Relaxed crystal structures

Pt3Tl2Pb (P6/mmm), relaxed in r2SCAN+rVV10:
{"group": "P6/mmm", "cell": {"a": 5.626, "c": 4.783}, "sites": [["Pt", "3f", 0.5, 0, 0], ["Pb", "1a", 0, 0, 0], ["Tl", "2d", "1/3", "2/3", 0.5]]}

PtTl (P6/mmm), relaxed in r2SCAN+rVV10:
{"group": "P6/mmm", "cell": {"a": 5.639, "c": 4.686}, "sites": [["Pt", "3f", 0.5, 0, 0], ["Tl", "1a", 0, 0, 0], ["Tl", "2d", "1/3", "2/3", 0.5]]}

Pt3Tl2Pb (P6/mmm), relaxed in PBE:
{"group": "P6/mmm", "cell": {"a": 5.697, "c": 4.917}, "sites": [["Pt", "3f", 0.5, 0, 0], ["Pb", "1a", 0, 0, 0], ["Tl", "2d", "1/3", "2/3", 0.5]]}

PtPb4 (P4/nbm), relaxed in r2SCAN+rVV10:
{"group": "P4/nbm", "origin": 1, "cell": {"a": 6.703, "c": 5.99}, "sites": [["Pt", "2a", 0, 0, 0], ["Pb", "8m", 0.1739, 0.6739, 0.2534]]}

TaPb4Se2 (P3m1), relaxed in r2SCAN+rVV10:
{"group": "P3m1", "cell": {"a": 3.469, "c": 18.001}, "sites": [["Ta", "1b", "1/3", "2/3", 0.5], ["Se", "1a", 0, 0, 0.4089], ["Se", "1a", 0, 0, 0.5911], ["Pb", "1a", 0, 0, 0.2407], ["Pb", "1a", 0, 0, 0.7587], ["Pb", "1b", "1/3", "2/3", 0.076], ["Pb", "1c", "2/3", "1/3", 0.9245]]}

Pt5HgSe (P4/mmm), relaxed in r2SCAN+rVV10:
{"group": "P4/mmm", "cell": {"a": 3.962, "c": 7.428}, "sites": [["Pt", "1a", 0, 0, 0], ["Pt", "4i", 0, 0.5, 0.2784], ["Hg", "1c", 0.5, 0.5, 0], ["Se", "1b", 0, 0, 0.5]]}

Pt5HgAs (P4/mmm), relaxed in r2SCAN+rVV10:
{"group": "P4/mmm", "cell": {"a": 3.968, "c": 7.268}, "sites": [["Pt", "1a", 0, 0, 0], ["Pt", "4i", 0, 0.5, 0.2895], ["Hg", "1c", 0.5, 0.5, 0], ["As", "1b", 0, 0, 0.5]]}

TaPb7Se2 (P3m1), relaxed in r2SCAN+rVV10:
{"group": "P3m1", "cell": {"a": 3.462, "c": 26.863}, "sites": [["Ta", "1b", "1/3", "2/3", 0.5], ["Se", "1a", 0, 0, 0.4387], ["Se", "1a", 0, 0, 0.5613], ["Pb", "1a", 0, 0, 0.3247], ["Pb", "1a", 0, 0, 0.6753], ["Pb", "1b", "1/3", "2/3", 0.2149], ["Pb", "1c", "2/3", "1/3", 0.1084], ["Pb", "1a", 0, 0, -0.0002], ["Pb", "1b", "1/3", "2/3", 0.8922], ["Pb", "1c", "2/3", "1/3", 0.7847]]}

TaPb4Se2 (P-3m1), relaxed in r2SCAN+rVV10:
{"group": "P-3m1", "cell": {"a": 3.467, "c": 35.935}, "sites": [["Ta", "2c", 0, 0, 0.0876], ["Se", "2d", "1/3", "2/3", 0.0419], ["Se", "2d", "1/3", "2/3", 0.1335], ["Pb", "2d", "1/3", "2/3", 0.2172], ["Pb", "2d", "1/3", "2/3", 0.6996], ["Pb", "2c", 0, 0, 0.3787], ["Pb", "2d", "1/3", "2/3", 0.4601]]}

NbPb4Se2 (P3m1), relaxed in r2SCAN+rVV10:
{"group": "P3m1", "cell": {"a": 3.48, "c": 17.932}, "sites": [["Nb", "1b", "1/3", "2/3", 0.5], ["Se", "1a", 0, 0, 0.4083], ["Se", "1a", 0, 0, 0.5917], ["Pb", "1a", 0, 0, 0.2424], ["Pb", "1a", 0, 0, 0.7572], ["Pb", "1b", "1/3", "2/3", 0.0758], ["Pb", "1c", "2/3", "1/3", 0.9253]]}

NbPb4Se2 (P3m1), relaxed in PBEsol:
{"group": "P3m1", "cell": {"a": 3.454, "c": 17.866}, "sites": [["Nb", "1b", "1/3", "2/3", 0.5], ["Se", "1a", 0, 0, 0.408], ["Se", "1a", 0, 0, 0.5919], ["Pb", "1a", 0, 0, 0.2411], ["Pb", "1a", 0, 0, 0.7586], ["Pb", "1b", "1/3", "2/3", 0.0773], ["Pb", "1c", "2/3", "1/3", 0.9231]]}
